Relaxed structures: I4/mmm In(101) on Pnma NiSi(111)

8 cells of In(101) on 2 of NiSi(111), with [010] along [01-1]; the film is strained by +1.7% and −2.1% in the plane and +0.6% along its normal. The learned potential PET-MAD placed the film on the substrate, for up to three pairs of terminations. DFT then relaxed up to 6 Å on each side of the interface, with the rest of the substrate held and the rest of the film rigid, and the same atoms of each slab alone.

The interface (In40Ni40Si40), relaxed in r2SCAN+rVV10:
120
Lattice="-1.8169 6.2264 0 -10.3782 -6.2264 0 0 0 38.4" pbc="T T F"
Si -7.297 -3.519 7.329
Si -3.016 2.707 7.329
Si -9.075 -0.509 7.497
Si -2.977 -0.509 7.497
Si -11.414 0.235 7.509
Si -5.316 0.235 7.509
Ni -7.481 1.145 7.521
Ni -1.384 1.145 7.521
Ni -6.854 -1.359 7.77
Ni -2.573 4.868 7.77
Si -11.106 -2.794 7.9
Si -5.008 -2.794 7.9
Ni -8.95 -2.517 8.637
Ni -4.67 3.71 8.637
Ni -9.808 1.225 8.957
Ni -3.71 1.226 8.957
Si -7.549 1.576 9.701
Si -1.451 1.576 9.701
Ni -11.955 0.023 9.869
Ni -5.857 0.023 9.869
Si -7.253 -1.756 10.016
Si -2.973 4.47 10.016
Si -9.698 -0.771 10.052
Si -3.6 -0.771 10.052
Ni -11.099 -2.508 10.267
Ni -5.002 -2.508 10.267
Si -9.395 -4.035 10.414
Si -5.114 2.192 10.414
Ni -7.161 -3.737 11.187
Ni -2.88 2.489 11.187
Ni -8.01 0.007 11.422
Ni -1.912 0.007 11.422
Si -10.043 -5.916 12.149
Si -5.763 0.31 12.149
Ni -10.151 -1.217 12.36
Ni -4.054 -1.217 12.36
Si -5.462 -2.981 12.503
Si -1.182 3.246 12.503
Si -7.903 -1.977 12.563
Si -3.622 4.249 12.563
Ni -9.312 -3.74 12.706
Ni -5.031 2.486 12.706
Si -9.42 0.959 12.917
Si -3.322 0.959 12.917
Ni -7.168 1.256 13.646
Ni -1.071 1.259 13.643
Ni -6.194 -1.226 13.904
Ni -1.914 5.003 13.899
Si -10.043 -0.918 14.642
Si -3.947 -0.92 14.644
Ni -8.338 -2.45 14.846
Ni -4.06 3.778 14.843
Si -9.746 -4.209 14.997
Si -5.464 2.01 14.999
Si -6.1 -3.22 15.061
Si -1.821 3.012 15.054
Ni -9.32 1.246 15.202
Ni -3.221 1.251 15.199
Si -7.601 -0.273 15.41
Si -1.507 -0.27 15.397
Ni -11.466 0.024 16.129
Ni -5.356 0.017 16.145
Ni -10.498 -2.459 16.371
Ni -4.393 -2.47 16.379
Si -8.22 -2.14 17.134
Si -3.932 4.12 17.125
Ni -6.494 -3.654 17.341
Ni -2.21 2.604 17.335
Si -10.38 -4.431 17.547
Si -9.776 0.823 17.52
Si -3.673 0.868 17.516
Si -6.106 1.784 17.554
Ni -7.534 0.05 17.673
Ni -1.439 0.073 17.653
Si -5.801 -1.497 17.905
Si -1.515 4.753 17.92
Ni -9.723 -1.196 18.514
Ni -3.634 -1.148 18.486
Ni -8.695 -3.63 18.798
Ni -4.43 2.646 18.782
In -2.189 1.686 19.944
In -8.297 1.602 19.956
In -7.611 -1.421 20.154
In -11.14 0.414 20.247
In -5.025 0.463 20.225
In -3.383 4.847 20.183
In -6.22 3.577 20.476
In -10.412 -2.683 20.57
In -2.054 0.39 22.897
In -8.506 1.511 23.03
In -2.973 3.449 23.022
In -7.593 -1.592 23.124
In -10.903 -0.738 23.087
In -9.916 -3.911 23.24
In -5.32 0.961 23.151
In -4.357 -2.088 23.302
In -8.515 -5.003 25.794
In -6.147 -2.668 25.794
In -9.423 -1.89 25.794
In -3.78 -0.333 25.794
In -7.056 0.445 25.794
In -1.412 2.002 25.794
In -4.688 2.78 25.794
In -2.321 5.115 25.794
In -10.356 -5.521 28.43
In -7.989 -3.186 28.43
In -11.264 -2.407 28.43
In -5.621 -0.851 28.43
In -8.897 -0.072 28.43
In -3.254 1.484 28.43
In -6.53 2.262 28.43
In -4.162 4.597 28.43
In -9.819 -3.681 31.13
In -4.176 -2.125 31.13
In -7.452 -1.346 31.13
In -10.728 -0.568 31.13
In -1.808 0.21 31.13
In -5.084 0.989 31.13
In -8.36 1.767 31.13
In -2.717 3.324 31.13

The strained slab of I4/mmm In(101) alone (In40), relaxed in r2SCAN+rVV10:
40
Lattice="-1.8169 6.2264 0 -10.3782 -6.2264 0 0 0 24" pbc="T T F"
In -10.539 -5.565 6.665
In -8.17 -3.221 6.673
In -11.448 -2.455 6.674
In -5.809 -0.884 6.671
In -9.088 -0.112 6.678
In -3.44 1.448 6.663
In -6.713 2.231 6.666
In -4.347 4.563 6.675
In -9.972 -3.729 9.373
In -4.336 -2.161 9.375
In -7.618 -1.378 9.379
In -10.891 -0.615 9.378
In -1.964 0.173 9.374
In -5.241 0.949 9.372
In -8.512 1.737 9.37
In -2.878 3.279 9.373
In -8.517 -4.988 12
In -6.149 -2.653 12
In -9.425 -1.875 12
In -3.782 -0.318 12
In -7.058 0.46 12
In -1.414 2.017 12
In -4.69 2.795 12
In -2.323 5.13 12
In -10.358 -5.505 14.636
In -7.99 -3.171 14.636
In -11.267 -2.392 14.636
In -5.623 -0.836 14.636
In -8.899 -0.057 14.636
In -3.256 1.499 14.636
In -6.532 2.277 14.636
In -4.164 4.612 14.636
In -9.821 -3.666 17.337
In -4.178 -2.11 17.337
In -7.454 -1.331 17.337
In -10.73 -0.553 17.337
In -1.81 0.225 17.337
In -5.086 1.004 17.337
In -8.362 1.782 17.337
In -2.719 3.339 17.337

The interface (In40Ni40Si40), relaxed in r2SCAN+rVV10:
120
Lattice="-1.8169 6.2264 0 -10.3782 -6.2264 0 0 0 38.4" pbc="T T F"
Ni -9.456 0.942 7.216
Ni -3.358 0.942 7.216
Si -7.289 1.406 7.505
Si -1.191 1.406 7.505
Si -9.49 -1.181 7.692
Si -3.392 -1.181 7.692
Si -7.159 -1.802 7.834
Ni -11.68 -0.158 7.825
Ni -5.582 -0.158 7.825
Si -2.879 4.424 7.834
Ni -11.074 -2.674 8.087
Ni -4.977 -2.674 8.087
Si -9.272 -4.088 8.162
Si -4.991 2.139 8.162
Ni -7.065 -3.776 9.023
Ni -2.784 2.45 9.023
Ni -7.956 -0.041 9.233
Ni -1.859 -0.041 9.233
Si -10.022 -5.918 9.984
Si -5.741 0.308 9.984
Ni -10.119 -1.226 10.13
Ni -4.021 -1.226 10.13
Si -5.419 -2.979 10.342
Si -7.876 -2.02 10.346
Si -1.138 3.247 10.342
Si -3.595 4.207 10.346
Ni -9.286 -3.768 10.514
Ni -5.005 2.459 10.514
Si -9.393 0.918 10.704
Si -3.295 0.918 10.704
Ni -7.161 1.245 11.458
Ni -1.063 1.245 11.458
Ni -6.186 -1.236 11.721
Ni -1.905 4.991 11.721
Si -10.043 -0.939 12.428
Si -3.946 -0.939 12.428
Ni -8.334 -2.466 12.64
Ni -4.054 3.76 12.64
Si -9.743 -4.23 12.783
Si -6.086 -3.226 12.842
Si -5.462 1.997 12.783
Si -1.805 3 12.842
Ni -9.312 1.237 12.985
Ni -3.214 1.237 12.985
Si -7.603 -0.291 13.197
Si -1.505 -0.291 13.197
Ni -11.451 0.011 13.923
Ni -5.35 0.013 13.92
Ni -10.479 -2.471 14.177
Ni -4.375 -2.472 14.172
Si -8.238 -2.165 14.94
Si -3.948 4.068 14.934
Ni -6.536 -3.709 15.113
Ni -2.25 2.526 15.121
Si -10.383 -4.463 15.317
Si -9.758 0.753 15.297
Si -3.658 0.766 15.29
Si -6.103 1.765 15.311
Ni -7.504 0.008 15.477
Ni -1.41 0.009 15.482
Si -5.796 -1.532 15.649
Si -1.507 4.705 15.675
Ni -3.553 -1.232 16.439
Ni -9.642 -1.239 16.465
Ni -8.713 -3.714 16.665
Ni -4.433 2.53 16.657
Si -6.483 -3.373 17.414
Si -2.204 2.852 17.428
Ni -6.551 1.385 17.59
Ni -0.461 1.367 17.602
Si -8.026 -0.25 17.839
Si -10.42 0.539 17.835
Si -4.323 0.541 17.805
Ni -5.81 -1.143 17.854
Si -1.941 -0.275 17.853
Ni -1.521 5.068 17.898
Si -10.2 -2.74 18.225
Si -5.914 3.516 18.213
Ni -8.015 -2.323 18.664
Ni -3.728 3.889 18.703
In -7.807 -4.399 20.306
In -0.436 1.246 20.313
In -6.523 1.326 20.286
In -3.49 1.739 20.252
In -6.086 -1.811 20.419
In -1.812 4.356 20.497
In -9.225 -1.146 20.576
In -3.12 -1.238 20.688
In -9.29 -4.126 23.112
In -4.652 0.771 23.065
In -1.147 -0.304 23.16
In -7.92 1.557 23.182
In -2.12 2.753 23.216
In -6.941 -1.528 23.276
In -10.207 -1.046 23.34
In -5.575 3.776 23.326
In -7.386 -3.523 25.905
In -10.662 -2.744 25.905
In -5.019 -1.188 25.905
In -8.294 -0.409 25.905
In -11.57 0.369 25.905
In -2.651 1.147 25.905
In -5.927 1.925 25.905
In -3.559 4.26 25.905
In -5.545 -3.005 28.541
In -8.82 -2.227 28.541
In -3.177 -0.67 28.541
In -6.453 0.108 28.541
In -9.729 0.886 28.541
In -0.81 1.665 28.541
In -4.086 2.443 28.541
In -1.718 4.778 28.541
In -9.357 -4.066 31.241
In -6.99 -1.731 31.241
In -10.266 -0.953 31.241
In -1.346 -0.175 31.241
In -4.622 0.604 31.241
In -7.898 1.382 31.241
In -2.255 2.938 31.241
In -5.531 3.717 31.241

The interface (In40Ni40Si40), relaxed in r2SCAN+rVV10:
120
Lattice="-1.8169 6.2264 0 -10.3782 -6.2264 0 0 0 38.4" pbc="T T F"
Ni -8.777 -2.72 7.027
Ni -4.497 3.507 7.027
Ni -9.526 1.095 7.423
Ni -3.429 1.095 7.423
Si -7.372 1.474 7.787
Si -1.274 1.474 7.787
Si -7.139 -1.815 8.141
Si -9.616 -0.974 8.087
Si -3.518 -0.974 8.087
Si -2.858 4.412 8.141
Ni -11.773 -0.115 8.155
Ni -5.676 -0.114 8.155
Ni -11.08 -2.628 8.443
Ni -4.982 -2.628 8.443
Si -9.352 -4.158 8.579
Si -5.072 2.069 8.579
Ni -7.066 -3.778 9.379
Ni -2.785 2.448 9.379
Ni -7.985 -0.042 9.508
Ni -1.888 -0.042 9.508
Si -10.041 -5.943 10.344
Si -5.761 0.284 10.344
Ni -10.118 -1.222 10.483
Ni -4.02 -1.222 10.483
Si -5.418 -2.979 10.68
Si -7.874 -2.006 10.673
Si -1.138 3.248 10.68
Si -3.593 4.221 10.673
Ni -9.283 -3.766 10.852
Ni -5.003 2.46 10.852
Si -9.387 0.916 11.043
Si -3.289 0.916 11.043
Ni -7.167 1.246 11.798
Ni -1.069 1.246 11.798
Ni -6.188 -1.239 12.066
Ni -1.907 4.987 12.066
Si -10.043 -0.939 12.772
Si -3.946 -0.939 12.772
Ni -8.334 -2.466 12.983
Ni -4.054 3.76 12.983
Si -9.743 -4.23 13.126
Si -5.462 1.997 13.126
Si -6.086 -3.226 13.186
Si -1.805 3 13.186
Ni -9.312 1.237 13.329
Ni -3.214 1.237 13.329
Si -7.612 -0.299 13.55
Si -1.513 -0.299 13.555
Ni -11.457 0.003 14.265
Ni -5.359 0 14.263
Ni -10.476 -2.469 14.526
Ni -4.377 -2.465 14.528
Si -8.223 -2.18 15.282
Si -3.944 4.049 15.284
Ni -6.52 -3.711 15.45
Ni -2.241 2.517 15.456
Si -9.742 0.742 15.614
Si -3.644 0.739 15.613
Si -10.359 -4.462 15.668
Si -6.076 1.761 15.655
Ni -7.485 -0.001 15.817
Ni -1.389 0.002 15.827
Si -1.505 4.683 16.048
Si -5.784 -1.546 16.058
Ni -9.61 -1.236 16.787
Ni -3.509 -1.236 16.802
Ni -8.639 -3.734 17.019
Ni -4.36 2.496 17.016
Si -6.44 -3.43 17.772
Si -2.159 2.793 17.785
Ni -10.749 -4.9 17.94
Ni -6.474 1.326 17.916
Si -7.95 -0.332 18.146
Si -1.844 -0.336 18.176
Si -10.337 0.515 18.186
Si -4.246 0.517 18.164
Ni -5.764 -1.199 18.305
Ni -1.467 5.027 18.286
Si -10.134 -2.76 18.481
Si -5.862 3.457 18.48
In -7.745 -2.283 20.107
In -3.433 3.957 20.129
In -6.111 1.099 20.546
In -10.454 -4.787 20.627
In -9.11 0.984 20.716
In -3.03 0.956 20.675
In -4.776 -1.817 20.924
In -10.91 -1.54 20.867
In -6.686 -3.021 23.244
In -2.858 4.663 23.203
In -7.48 0.066 23.338
In -5.236 2.468 23.317
In -10.852 0.799 23.415
In -9.797 -2.278 23.498
In -4.16 -0.546 23.537
In -1.813 1.643 23.481
In -8.395 -3.47 26.091
In -6.028 -1.135 26.091
In -9.304 -0.357 26.091
In -0.384 0.421 26.091
In -3.66 1.2 26.091
In -6.936 1.978 26.091
In -1.293 3.535 26.091
In -4.569 4.313 26.091
In -10.236 -3.987 28.727
In -4.593 -2.431 28.727
In -7.869 -1.653 28.727
In -11.145 -0.874 28.727
In -2.226 -0.096 28.727
In -5.502 0.682 28.727
In -8.777 1.461 28.727
In -3.134 3.017 28.727
In -8.791 -5.261 31.427
In -6.424 -2.926 31.427
In -9.7 -2.148 31.427
In -4.056 -0.592 31.427
In -7.332 0.187 31.427
In -1.689 1.743 31.427
In -4.965 2.522 31.427
In -2.597 4.856 31.427
